Relaxed structures from a DFT study of the reaction GaCH3(g) → GaCH3* (adsorption of a growth species) on clean GaN(000-1)-2×2 with Ga adatoms

They can include metastable forms and reference structures, such as a clean host or a free molecule. Learned potentials proposed many of the starting structures, and made any amorphous part.

A slab (Ga51H18N51), relaxed in r2SCAN+rVV10 with the first 45 atoms held:
120
Lattice="11.0051 0 0 -5.5026 9.5307 0 0 0 27.5" pbc="T T F"
H 0.884 0.057 6
H 2.359 0.795 6
H 7.762 2.325 6
H 6.386 3.234 6
H 7.861 3.972 6
H 2.26 5.502 6
H 0.884 6.411 6
H 2.359 7.149 6
H -3.243 8.679 6
N 1.834 0 6.337
N 7.337 3.177 6.337
N 1.834 6.354 6.337
H 7.337 0 6.707
H -0.917 1.588 6.707
H 4.586 1.588 6.707
H 1.834 3.177 6.707
H -0.917 4.765 6.707
H 4.585 4.765 6.707
H -3.668 6.354 6.707
H -0.917 7.942 6.707
H 4.585 7.942 6.707
Ga 1.834 0 8.277
Ga 7.337 0 8.277
Ga -0.917 1.588 8.277
Ga 4.586 1.588 8.277
Ga 1.834 3.177 8.277
Ga 7.337 3.177 8.277
Ga -0.917 4.765 8.277
Ga 4.585 4.765 8.277
Ga -3.668 6.354 8.277
Ga 1.834 6.354 8.277
Ga -0.917 7.942 8.277
Ga 4.585 7.942 8.277
N 3.668 0 8.915
N 9.171 0 8.915
N 0.917 1.588 8.915
N 6.42 1.588 8.915
N -1.834 3.177 8.915
N 3.668 3.177 8.915
N 0.917 4.765 8.915
N 6.42 4.765 8.915
N -1.834 6.354 8.915
N 3.668 6.354 8.915
N -4.585 7.942 8.915
N 0.917 7.942 8.915
Ga 9.168 0.005 10.854
Ga 0.919 1.586 10.854
Ga 6.427 1.59 10.866
Ga 3.666 3.182 10.854
Ga 9.165 3.171 10.866
Ga 0.925 4.767 10.866
Ga 6.421 4.763 10.854
Ga 3.663 6.348 10.866
Ga -1.837 6.358 10.854
Ga -4.578 7.944 10.866
Ga 0.919 7.94 10.854
Ga -1.84 9.525 10.866
N 1.828 0.01 11.521
N -0.905 1.589 11.516
N 4.586 1.587 11.469
N 1.828 3.166 11.516
N 7.331 3.187 11.521
N -0.916 4.764 11.469
N 4.598 4.766 11.516
N 7.33 6.343 11.516
N 1.828 6.364 11.521
N -0.905 7.943 11.516
N 4.586 7.941 11.469
N 1.828 9.52 11.516
Ga 4.586 1.588 13.393
Ga -0.917 4.765 13.393
Ga 4.586 7.942 13.393
Ga 1.821 0.022 13.475
Ga -0.891 1.588 13.469
Ga 1.821 3.154 13.469
Ga 7.324 3.199 13.475
Ga 4.612 4.765 13.469
Ga 7.324 6.331 13.47
Ga 1.821 6.376 13.475
Ga -0.891 7.942 13.469
Ga 1.821 9.508 13.469
N 3.67 0.001 14.032
N 6.418 1.588 14.032
N -1.832 3.178 14.032
N 3.67 3.175 14.031
N 0.915 4.765 14.032
N -1.833 6.352 14.031
N 3.67 6.355 14.032
N 6.418 7.942 14.032
N 3.67 9.529 14.031
N 0.917 1.589 14.269
N 6.42 4.765 14.269
N 0.917 7.942 14.269
Ga 3.73 0.105 15.953
Ga 6.298 1.588 15.953
Ga 3.729 3.071 15.952
Ga -1.773 3.282 15.953
Ga 0.795 4.765 15.953
Ga -1.773 6.248 15.952
Ga 3.73 6.459 15.953
Ga 6.298 7.941 15.953
Ga 3.729 9.425 15.952
Ga 0.917 1.588 16.356
Ga 6.42 4.765 16.356
Ga 0.917 7.942 16.356
N 4.585 1.589 16.644
N -0.917 4.766 16.644
N 4.585 7.942 16.644
N 7.397 0.103 16.718
N 9.968 1.588 16.718
N 7.397 3.072 16.718
N 1.894 3.28 16.718
N 4.466 4.765 16.718
N 1.894 6.249 16.718
N -3.608 6.457 16.718
N -1.037 7.942 16.718
N -3.608 9.426 16.718
Ga 8.254 1.587 17.66
Ga 2.752 4.765 17.66
Ga -2.751 7.941 17.66

A slab (CGa52H21N51), relaxed in r2SCAN+rVV10 with the first 45 atoms held:
125
Lattice="11.0051 0 0 -5.5026 9.5307 0 0 0 27.5" pbc="T T F"
H 0.884 0.057 6
H 2.359 0.795 6
H 7.762 2.325 6
H 6.386 3.234 6
H 7.861 3.972 6
H 2.26 5.502 6
H 0.884 6.411 6
H 2.359 7.149 6
H -3.243 8.679 6
N 1.834 0 6.337
N 7.337 3.177 6.337
N 1.834 6.354 6.337
H 7.337 0 6.707
H -0.917 1.588 6.707
H 4.586 1.588 6.707
H 1.834 3.177 6.707
H -0.917 4.765 6.707
H 4.585 4.765 6.707
H -3.668 6.354 6.707
H -0.917 7.942 6.707
H 4.585 7.942 6.707
Ga 1.834 0 8.277
Ga 7.337 0 8.277
Ga -0.917 1.588 8.277
Ga 4.586 1.588 8.277
Ga 1.834 3.177 8.277
Ga 7.337 3.177 8.277
Ga -0.917 4.765 8.277
Ga 4.585 4.765 8.277
Ga -3.668 6.354 8.277
Ga 1.834 6.354 8.277
Ga -0.917 7.942 8.277
Ga 4.585 7.942 8.277
N 3.668 0 8.915
N 9.171 0 8.915
N 0.917 1.588 8.915
N 6.42 1.588 8.915
N -1.834 3.177 8.915
N 3.668 3.177 8.915
N 0.917 4.765 8.915
N 6.42 4.765 8.915
N -1.834 6.354 8.915
N 3.668 6.354 8.915
N -4.585 7.942 8.915
N 0.917 7.942 8.915
Ga 9.173 0.005 10.847
Ga 0.924 1.592 10.86
Ga 6.425 1.597 10.858
Ga -1.833 3.18 10.871
Ga 3.66 3.179 10.86
Ga 0.925 4.765 10.868
Ga 6.426 4.763 10.856
Ga 3.661 6.342 10.864
Ga -1.838 6.35 10.857
Ga -4.578 7.943 10.861
Ga 0.916 7.936 10.852
Ga -1.847 9.529 10.864
N 1.82 0.004 11.529
N -0.905 1.591 11.505
N 4.589 1.584 11.473
N 1.824 3.173 11.538
N 7.337 3.183 11.524
N -0.906 4.767 11.5
N 4.602 4.762 11.503
N 7.329 6.35 11.524
N 1.826 6.362 11.523
N -0.915 7.944 11.495
N 4.586 7.937 11.465
N 1.829 9.526 11.493
Ga -0.873 1.601 13.447
Ga 4.582 1.59 13.401
Ga -0.865 4.776 13.443
Ga -0.93 7.949 13.432
Ga 4.577 7.915 13.381
Ga 1.815 9.526 13.424
Ga 1.794 0.018 13.485
Ga 1.82 3.182 13.515
Ga 7.345 3.199 13.479
Ga 4.627 4.742 13.452
Ga 7.319 6.329 13.48
Ga 1.816 6.357 13.476
N 3.648 0.004 14.025
N -1.81 3.181 14.041
N 3.679 3.168 14.027
N 3.675 6.335 14.014
N -1.836 6.354 14.037
N 3.671 9.526 13.989
N 6.428 1.581 14.06
N 6.379 7.934 14.095
N 0.943 4.79 14.165
N 6.441 4.757 14.24
N 0.889 7.972 14.169
N 0.911 1.585 14.257
Ga 3.683 0.124 15.941
Ga 3.699 6.223 15.922
Ga 3.748 9.482 15.863
Ga 6.289 1.598 15.983
Ga 3.717 3.128 15.967
Ga -1.702 3.303 15.953
Ga -1.77 6.236 15.955
Ga 6.256 7.909 16.021
Ga 0.807 7.957 16.138
Ga 0.947 4.803 16.217
Ga 0.962 1.63 16.345
Ga 6.403 4.743 16.332
N 4.571 1.587 16.64
N 9.997 1.57 16.706
N 7.437 3.06 16.706
N 4.528 4.713 16.726
N -0.87 4.788 16.675
N -3.618 6.447 16.736
N 4.444 7.888 16.654
N -1.068 7.961 16.673
N -3.654 9.407 16.736
N 7.483 0.019 16.83
N 1.942 3.237 16.778
N 1.921 6.501 16.757
Ga 8.298 1.629 17.649
Ga -2.742 7.938 17.655
Ga 2.918 7.756 17.923
Ga 3.07 4.029 18.446
C 2.924 8.035 19.838
H 3.603 8.849 20.099
H 1.918 8.277 20.182
H 3.258 7.126 20.339

A slab (CGa52H21N51), relaxed in r2SCAN+rVV10 with the first 45 atoms held:
125
Lattice="11.0051 0 0 -5.5026 9.5307 0 0 0 27.5" pbc="T T F"
H 0.884 0.057 6
H 2.359 0.795 6
H 7.762 2.325 6
H 6.386 3.234 6
H 7.861 3.972 6
H 2.26 5.502 6
H 0.884 6.411 6
H 2.359 7.149 6
H -3.243 8.679 6
N 1.834 0 6.337
N 7.337 3.177 6.337
N 1.834 6.354 6.337
H 7.337 0 6.707
H -0.917 1.588 6.707
H 4.586 1.588 6.707
H 1.834 3.177 6.707
H -0.917 4.765 6.707
H 4.585 4.765 6.707
H -3.668 6.354 6.707
H -0.917 7.942 6.707
H 4.585 7.942 6.707
Ga 1.834 0 8.277
Ga 7.337 0 8.277
Ga -0.917 1.588 8.277
Ga 4.586 1.588 8.277
Ga 1.834 3.177 8.277
Ga 7.337 3.177 8.277
Ga -0.917 4.765 8.277
Ga 4.585 4.765 8.277
Ga -3.668 6.354 8.277
Ga 1.834 6.354 8.277
Ga -0.917 7.942 8.277
Ga 4.585 7.942 8.277
N 3.668 0 8.915
N 9.171 0 8.915
N 0.917 1.588 8.915
N 6.42 1.588 8.915
N -1.834 3.177 8.915
N 3.668 3.177 8.915
N 0.917 4.765 8.915
N 6.42 4.765 8.915
N -1.834 6.354 8.915
N 3.668 6.354 8.915
N -4.585 7.942 8.915
N 0.917 7.942 8.915
Ga 9.165 0.001 10.846
Ga 0.923 1.587 10.852
Ga 6.416 1.589 10.87
Ga 3.673 3.178 10.857
Ga 9.161 3.177 10.858
Ga 0.925 4.776 10.864
Ga 6.419 4.759 10.856
Ga 3.664 6.348 10.861
Ga -1.832 6.362 10.86
Ga -4.572 7.943 10.864
Ga 0.911 7.938 10.86
Ga -1.838 9.523 10.867
N 1.831 0.011 11.523
N -0.91 1.59 11.492
N 4.578 1.579 11.5
N 1.832 3.176 11.495
N 7.331 3.18 11.524
N -0.915 4.76 11.473
N 4.593 4.77 11.524
N 7.331 6.338 11.503
N 1.838 6.368 11.53
N -0.909 7.95 11.538
N 4.59 7.94 11.465
N 1.826 9.521 11.505
Ga 4.55 1.55 13.442
Ga -0.903 1.603 13.424
Ga 1.835 3.191 13.432
Ga -0.917 4.769 13.401
Ga 4.612 7.935 13.381
Ga 1.801 9.499 13.447
Ga 1.84 0.017 13.476
Ga 7.314 3.181 13.478
Ga 4.615 4.768 13.48
Ga 7.336 6.306 13.452
Ga 1.839 6.397 13.485
Ga -0.915 7.957 13.515
N 6.404 1.57 14.041
N 3.669 3.179 14.037
N 0.924 4.785 14.025
N -1.832 6.34 14.027
N -4.572 7.927 14.014
N 3.671 9.526 13.989
N 9.173 3.165 14.059
N 3.696 6.385 14.096
N 0.906 1.627 14.169
N 6.416 4.743 14.241
N -1.869 9.52 14.166
N 0.922 7.946 14.257
Ga 0.803 4.814 15.941
Ga -4.488 7.852 15.921
Ga 3.671 9.437 15.863
Ga 6.243 1.537 15.953
Ga 3.739 3.062 15.954
Ga -1.776 3.293 15.981
Ga -1.814 6.287 15.966
Ga 3.778 6.479 16.022
Ga 0.96 1.691 16.138
Ga -1.882 9.524 16.214
Ga 6.447 4.768 16.332
Ga 0.857 7.923 16.347
N -0.909 4.776 16.639
N 7.397 0.069 16.708
N 4.542 1.559 16.675
N 7.388 3.033 16.705
N 1.893 3.316 16.673
N 4.479 4.769 16.737
N 1.934 6.279 16.737
N -3.594 6.378 16.726
N 4.703 8.038 16.655
N 9.997 1.473 16.827
N -1.026 7.879 16.779
N -3.84 9.529 16.758
Ga 8.196 1.571 17.647
Ga 2.75 4.754 17.656
Ga 5.581 9.294 17.924
Ga -2.298 7.303 18.437
C 5.33 9.448 19.837
H 4.282 9.287 20.095
H 0.134 0.909 20.171
H 5.935 8.7 20.349

A slab (CGa52H21N51), relaxed in r2SCAN+rVV10 with the first 45 atoms held:
125
Lattice="11.0051 0 0 -5.5026 9.5307 0 0 0 27.5" pbc="T T F"
H 0.884 0.057 6
H 2.359 0.795 6
H 7.762 2.325 6
H 6.386 3.234 6
H 7.861 3.972 6
H 2.26 5.502 6
H 0.884 6.411 6
H 2.359 7.149 6
H -3.243 8.679 6
N 1.834 0 6.337
N 7.337 3.177 6.337
N 1.834 6.354 6.337
H 7.337 0 6.707
H -0.917 1.588 6.707
H 4.586 1.588 6.707
H 1.834 3.177 6.707
H -0.917 4.765 6.707
H 4.585 4.765 6.707
H -3.668 6.354 6.707
H -0.917 7.942 6.707
H 4.585 7.942 6.707
Ga 1.834 0 8.277
Ga 7.337 0 8.277
Ga -0.917 1.588 8.277
Ga 4.586 1.588 8.277
Ga 1.834 3.177 8.277
Ga 7.337 3.177 8.277
Ga -0.917 4.765 8.277
Ga 4.585 4.765 8.277
Ga -3.668 6.354 8.277
Ga 1.834 6.354 8.277
Ga -0.917 7.942 8.277
Ga 4.585 7.942 8.277
N 3.668 0 8.915
N 9.171 0 8.915
N 0.917 1.588 8.915
N 6.42 1.588 8.915
N -1.834 3.177 8.915
N 3.668 3.177 8.915
N 0.917 4.765 8.915
N 6.42 4.765 8.915
N -1.834 6.354 8.915
N 3.668 6.354 8.915
N -4.585 7.942 8.915
N 0.917 7.942 8.915
Ga -1.836 6.364 10.847
Ga 3.662 0 10.87
Ga 9.168 -0.001 10.857
Ga 0.92 1.583 10.855
Ga 6.422 1.588 10.867
Ga 3.668 3.183 10.853
Ga 9.167 3.166 10.859
Ga 0.928 4.767 10.868
Ga 6.42 4.763 10.856
Ga 3.665 6.347 10.865
Ga -4.583 7.947 10.867
Ga 0.92 7.942 10.855
N -0.921 4.764 11.449
N 1.828 0.007 11.527
N -0.904 1.584 11.515
N 4.583 1.593 11.485
N 1.833 3.162 11.513
N 7.333 3.182 11.509
N 4.597 4.766 11.527
N 7.332 6.348 11.504
N 1.834 6.368 11.519
N -0.904 7.948 11.515
N 4.583 7.935 11.486
N 1.827 9.523 11.521
Ga 4.572 1.611 13.417
Ga -0.927 4.765 13.365
Ga 7.335 6.346 13.447
Ga 4.572 7.919 13.418
Ga 1.817 0.019 13.482
Ga -0.888 1.575 13.467
Ga 1.831 3.148 13.465
Ga 7.335 3.184 13.452
Ga 4.604 4.765 13.485
Ga 1.832 6.382 13.471
Ga -0.887 7.955 13.467
Ga 1.817 9.511 13.476
N 3.668 0.012 14.046
N 6.41 1.592 14.043
N -1.825 3.173 14.021
N 0.906 4.765 13.967
N -1.826 6.358 14.02
N 6.41 7.937 14.043
N 3.668 9.519 14.045
N 3.663 3.191 14.094
N 3.663 6.339 14.098
N 6.45 4.766 14.208
N 0.916 1.587 14.26
N 0.917 7.944 14.261
Ga -1.752 3.267 15.94
Ga 0.797 4.765 15.857
Ga -1.753 6.264 15.939
Ga 3.718 0.138 15.966
Ga 6.274 1.604 15.963
Ga 6.274 7.925 15.963
Ga 3.718 9.392 15.965
Ga 3.668 3.147 16.05
Ga 3.67 6.382 16.056
Ga 6.525 4.765 16.216
Ga 0.909 1.601 16.341
Ga 0.91 7.928 16.343
N -0.902 4.766 16.618
N 7.377 0.103 16.719
N 4.559 1.634 16.676
N 9.968 1.567 16.712
N 7.419 3.067 16.701
N 1.818 3.311 16.73
N 4.646 4.764 16.735
N 1.819 6.218 16.733
N -3.586 6.463 16.702
N 4.56 7.898 16.677
N -1.037 7.964 16.712
N -3.627 9.428 16.718
Ga 8.257 1.58 17.642
Ga -2.748 7.951 17.643
Ga 2.153 4.763 18.039
Ga 4.496 4.742 18.626
H 6.887 4.88 19.398
C 5.945 4.694 19.915
H 5.973 3.707 20.38
H 5.791 5.441 20.693

A slab (CGa52H21N51), relaxed in r2SCAN+rVV10 with the first 45 atoms held:
125
Lattice="11.0051 0 0 -5.5026 9.5307 0 0 0 27.5" pbc="T T F"
H 0.884 0.057 6
H 2.359 0.795 6
H 7.762 2.325 6
H 6.386 3.234 6
H 7.861 3.972 6
H 2.26 5.502 6
H 0.884 6.411 6
H 2.359 7.149 6
H -3.243 8.679 6
N 1.834 0 6.337
N 7.337 3.177 6.337
N 1.834 6.354 6.337
H 7.337 0 6.707
H -0.917 1.588 6.707
H 4.586 1.588 6.707
H 1.834 3.177 6.707
H -0.917 4.765 6.707
H 4.585 4.765 6.707
H -3.668 6.354 6.707
H -0.917 7.942 6.707
H 4.585 7.942 6.707
Ga 1.834 0 8.277
Ga 7.337 0 8.277
Ga -0.917 1.588 8.277
Ga 4.586 1.588 8.277
Ga 1.834 3.177 8.277
Ga 7.337 3.177 8.277
Ga -0.917 4.765 8.277
Ga 4.585 4.765 8.277
Ga -3.668 6.354 8.277
Ga 1.834 6.354 8.277
Ga -0.917 7.942 8.277
Ga 4.585 7.942 8.277
N 3.668 0 8.915
N 9.171 0 8.915
N 0.917 1.588 8.915
N 6.42 1.588 8.915
N -1.834 3.177 8.915
N 3.668 3.177 8.915
N 0.917 4.765 8.915
N 6.42 4.765 8.915
N -1.834 6.354 8.915
N 3.668 6.354 8.915
N -4.585 7.942 8.915
N 0.917 7.942 8.915
Ga 9.173 0.002 10.854
Ga 0.915 1.586 10.855
Ga 6.431 1.594 10.859
Ga 3.664 3.184 10.856
Ga 9.17 3.173 10.87
Ga 0.925 4.77 10.865
Ga 6.422 4.765 10.855
Ga 3.66 6.349 10.865
Ga -1.837 6.352 10.854
Ga -4.582 7.941 10.87
Ga 0.919 7.939 10.856
Ga -1.845 9.523 10.859
N 4.589 1.583 11.449
N 1.824 0.008 11.52
N -0.907 1.587 11.521
N 1.822 3.169 11.513
N 7.335 3.189 11.521
N -0.91 4.764 11.486
N 4.599 4.772 11.513
N 7.333 6.345 11.521
N 1.829 6.363 11.533
N -0.91 7.942 11.503
N 4.583 7.935 11.485
N 1.831 9.524 11.504
Ga 4.59 1.58 13.365
Ga -0.89 4.765 13.417
Ga -0.909 7.944 13.447
Ga 4.572 7.919 13.417
Ga 1.829 9.525 13.447
Ga 1.808 0.019 13.473
Ga -0.892 1.583 13.476
Ga 1.811 3.16 13.465
Ga 7.333 3.209 13.473
Ga 4.611 4.777 13.465
Ga 7.329 6.328 13.476
Ga 1.825 6.37 13.49
N 3.662 0.005 14.021
N 6.419 1.597 14.021
N -1.823 3.182 14.046
N 3.674 3.167 13.967
N -1.825 6.348 14.041
N 6.41 7.935 14.045
N 3.669 9.52 14.042
N 0.933 4.767 14.097
N 3.659 6.341 14.096
N 0.902 7.969 14.208
N 0.915 1.587 14.261
N 6.421 4.766 14.261
Ga 3.706 0.115 15.94
Ga 6.301 1.613 15.94
Ga 3.729 3.072 15.857
Ga -1.738 3.289 15.966
Ga -1.747 6.237 15.962
Ga 6.274 7.915 15.965
Ga 3.727 9.397 15.962
Ga 0.892 4.752 16.054
Ga 3.694 6.368 16.052
Ga 0.865 8.033 16.215
Ga 0.933 1.589 16.342
Ga 6.412 4.751 16.342
N 4.578 1.601 16.619
N 7.391 0.125 16.701
N 9.978 1.572 16.718
N 7.416 3.083 16.713
N 1.959 3.231 16.733
N 4.476 4.684 16.732
N -0.866 4.766 16.676
N -3.6 6.44 16.718
N 1.805 6.406 16.734
N 4.559 7.897 16.675
N -1.053 7.958 16.702
N -3.627 9.416 16.712
Ga 8.26 1.595 17.642
Ga -2.762 7.94 17.641
Ga 3.049 4.249 18.038
Ga 1.887 6.282 18.625
H 0.604 8.311 19.372
C 1.187 7.559 19.906
H 2.016 8.041 20.425
H 0.561 7.056 20.644

A slab (CGa52H21N51), relaxed in r2SCAN+rVV10 with the first 45 atoms held:
125
Lattice="11.0051 0 0 -5.5026 9.5307 0 0 0 27.5" pbc="T T F"
H 0.884 0.057 6
H 2.359 0.795 6
H 7.762 2.325 6
H 6.386 3.234 6
H 7.861 3.972 6
H 2.26 5.502 6
H 0.884 6.411 6
H 2.359 7.149 6
H -3.243 8.679 6
N 1.834 0 6.337
N 7.337 3.177 6.337
N 1.834 6.354 6.337
H 7.337 0 6.707
H -0.917 1.588 6.707
H 4.586 1.588 6.707
H 1.834 3.177 6.707
H -0.917 4.765 6.707
H 4.585 4.765 6.707
H -3.668 6.354 6.707
H -0.917 7.942 6.707
H 4.585 7.942 6.707
Ga 1.834 0 8.277
Ga 7.337 0 8.277
Ga -0.917 1.588 8.277
Ga 4.586 1.588 8.277
Ga 1.834 3.177 8.277
Ga 7.337 3.177 8.277
Ga -0.917 4.765 8.277
Ga 4.585 4.765 8.277
Ga -3.668 6.354 8.277
Ga 1.834 6.354 8.277
Ga -0.917 7.942 8.277
Ga 4.585 7.942 8.277
N 3.668 0 8.915
N 9.171 0 8.915
N 0.917 1.588 8.915
N 6.42 1.588 8.915
N -1.834 3.177 8.915
N 3.668 3.177 8.915
N 0.917 4.765 8.915
N 6.42 4.765 8.915
N -1.834 6.354 8.915
N 3.668 6.354 8.915
N -4.585 7.942 8.915
N 0.917 7.942 8.915
Ga 9.173 0.002 10.855
Ga 0.916 1.586 10.855
Ga 6.432 1.594 10.859
Ga 3.664 3.184 10.856
Ga 9.17 3.173 10.87
Ga 0.925 4.77 10.866
Ga 6.423 4.766 10.855
Ga 3.661 6.349 10.866
Ga -1.837 6.353 10.855
Ga -4.582 7.941 10.87
Ga 0.919 7.939 10.856
Ga -1.845 9.523 10.859
N 4.589 1.583 11.449
N 1.824 0.008 11.521
N -0.907 1.587 11.521
N 1.822 3.169 11.513
N 7.335 3.19 11.52
N -0.909 4.764 11.486
N 4.599 4.772 11.512
N 7.333 6.345 11.521
N 1.829 6.363 11.533
N -0.91 7.942 11.503
N 4.583 7.935 11.486
N 1.831 9.524 11.504
Ga 4.59 1.579 13.365
Ga -0.89 4.765 13.418
Ga -0.909 7.944 13.447
Ga 4.572 7.919 13.417
Ga 1.829 9.525 13.447
Ga 1.808 0.019 13.473
Ga -0.891 1.583 13.477
Ga 1.811 3.161 13.466
Ga 7.334 3.209 13.473
Ga 4.611 4.777 13.465
Ga 7.329 6.329 13.477
Ga 1.825 6.37 13.49
N 3.662 0.005 14.021
N 6.419 1.597 14.021
N -1.823 3.182 14.046
N 3.674 3.167 13.966
N -1.825 6.348 14.041
N 6.41 7.935 14.046
N 3.669 9.52 14.042
N 0.933 4.767 14.097
N 3.659 6.341 14.096
N 0.902 7.969 14.207
N 0.916 1.587 14.261
N 6.422 4.766 14.261
Ga 3.706 0.115 15.941
Ga 6.301 1.613 15.94
Ga 3.729 3.072 15.856
Ga -1.738 3.289 15.966
Ga -1.747 6.237 15.962
Ga 6.275 7.915 15.966
Ga 3.726 9.397 15.963
Ga 0.892 4.751 16.055
Ga 3.694 6.368 16.052
Ga 0.865 8.033 16.215
Ga 0.933 1.588 16.343
Ga 6.412 4.752 16.342
N 4.578 1.602 16.619
N 7.391 0.125 16.702
N 9.979 1.572 16.718
N 7.416 3.083 16.712
N 1.959 3.231 16.733
N 4.477 4.684 16.731
N -0.866 4.766 16.676
N -3.6 6.44 16.718
N 1.805 6.406 16.734
N 4.559 7.897 16.676
N -1.053 7.958 16.702
N -3.627 9.416 16.712
Ga 8.26 1.596 17.642
Ga -2.761 7.94 17.643
Ga 3.051 4.248 18.039
Ga 1.893 6.285 18.624
H 0.7 8.367 19.382
C 1.194 7.553 19.914
H 2.011 7.949 20.517
H 0.483 7.058 20.576

A slab (CGa52H21N51), relaxed in r2SCAN+rVV10 with the first 45 atoms held:
125
Lattice="11.0051 0 0 -5.5026 9.5307 0 0 0 27.5" pbc="T T F"
H 0.884 0.057 6
H 2.359 0.795 6
H 7.762 2.325 6
H 6.386 3.234 6
H 7.861 3.972 6
H 2.26 5.502 6
H 0.884 6.411 6
H 2.359 7.149 6
H -3.243 8.679 6
N 1.834 0 6.337
N 7.337 3.177 6.337
N 1.834 6.354 6.337
H 7.337 0 6.707
H -0.917 1.588 6.707
H 4.586 1.588 6.707
H 1.834 3.177 6.707
H -0.917 4.765 6.707
H 4.585 4.765 6.707
H -3.668 6.354 6.707
H -0.917 7.942 6.707
H 4.585 7.942 6.707
Ga 1.834 0 8.277
Ga 7.337 0 8.277
Ga -0.917 1.588 8.277
Ga 4.586 1.588 8.277
Ga 1.834 3.177 8.277
Ga 7.337 3.177 8.277
Ga -0.917 4.765 8.277
Ga 4.585 4.765 8.277
Ga -3.668 6.354 8.277
Ga 1.834 6.354 8.277
Ga -0.917 7.942 8.277
Ga 4.585 7.942 8.277
N 3.668 0 8.915
N 9.171 0 8.915
N 0.917 1.588 8.915
N 6.42 1.588 8.915
N -1.834 3.177 8.915
N 3.668 3.177 8.915
N 0.917 4.765 8.915
N 6.42 4.765 8.915
N -1.834 6.354 8.915
N 3.668 6.354 8.915
N -4.585 7.942 8.915
N 0.917 7.942 8.915
Ga 9.164 0 10.846
Ga -1.835 6.359 10.849
Ga 0.923 1.585 10.852
Ga 6.416 1.591 10.871
Ga 3.668 3.183 10.855
Ga 9.163 3.175 10.859
Ga 0.931 4.769 10.864
Ga 6.413 4.764 10.86
Ga 3.668 6.345 10.873
Ga -4.577 7.936 10.864
Ga 0.917 7.944 10.856
Ga -1.832 9.529 10.87
N 1.833 0.001 11.501
N -0.91 1.588 11.493
N 4.579 1.595 11.5
N 1.83 3.166 11.517
N 7.33 3.186 11.511
N -0.913 4.765 11.465
N 4.594 4.759 11.538
N 7.34 6.339 11.524
N 1.83 6.369 11.508
N -0.909 7.938 11.524
N 4.588 7.945 11.473
N 1.828 9.527 11.519
Ga -0.903 1.574 13.424
Ga 4.551 1.627 13.443
Ga -0.89 4.771 13.381
Ga 4.586 7.938 13.401
Ga -3.668 9.516 13.438
Ga 1.841 3.159 13.471
Ga 7.304 3.208 13.453
Ga 4.588 4.75 13.514
Ga 7.341 6.31 13.48
Ga 1.833 6.402 13.457
Ga -0.887 7.939 13.48
Ga 1.811 9.526 13.473
N 6.404 1.606 14.041
N -1.83 3.181 13.991
N 0.931 4.779 14.014
N 3.671 6.367 14.027
N 6.426 7.921 14.025
N -1.833 9.529 14.038
N 9.172 0.011 14.058
N -1.807 6.323 14.093
N 0.906 1.55 14.17
N 3.634 3.187 14.164
N 0.914 7.965 14.241
N 6.425 4.762 14.257
Ga -1.83 3.269 15.866
Ga 1.016 4.855 15.921
Ga 6.305 7.892 15.941
Ga 3.739 0.115 15.956
Ga 6.245 1.638 15.954
Ga -1.724 6.228 16.02
Ga 3.688 6.42 15.965
Ga 3.724 9.413 15.981
Ga 0.957 1.486 16.14
Ga 3.62 3.183 16.214
Ga 6.362 4.782 16.345
Ga 0.945 7.939 16.331
N 4.593 7.931 16.64
N 7.388 0.144 16.705
N 4.542 1.618 16.675
N 7.398 3.107 16.706
N -0.798 4.671 16.655
N 1.909 6.329 16.725
N -3.568 6.428 16.736
N -1.023 7.938 16.736
N -3.609 9.39 16.673
N 9.998 1.703 16.828
N 1.664 3.178 16.758
N 4.478 4.828 16.777
Ga 8.197 1.605 17.65
Ga -2.753 7.952 17.655
Ga 0.082 3.419 17.926
Ga 3.225 5.413 18.44
C -0.168 3.276 19.84
H -1.21 3.475 20.099
H 0.105 2.275 20.174
H 0.465 4.004 20.348
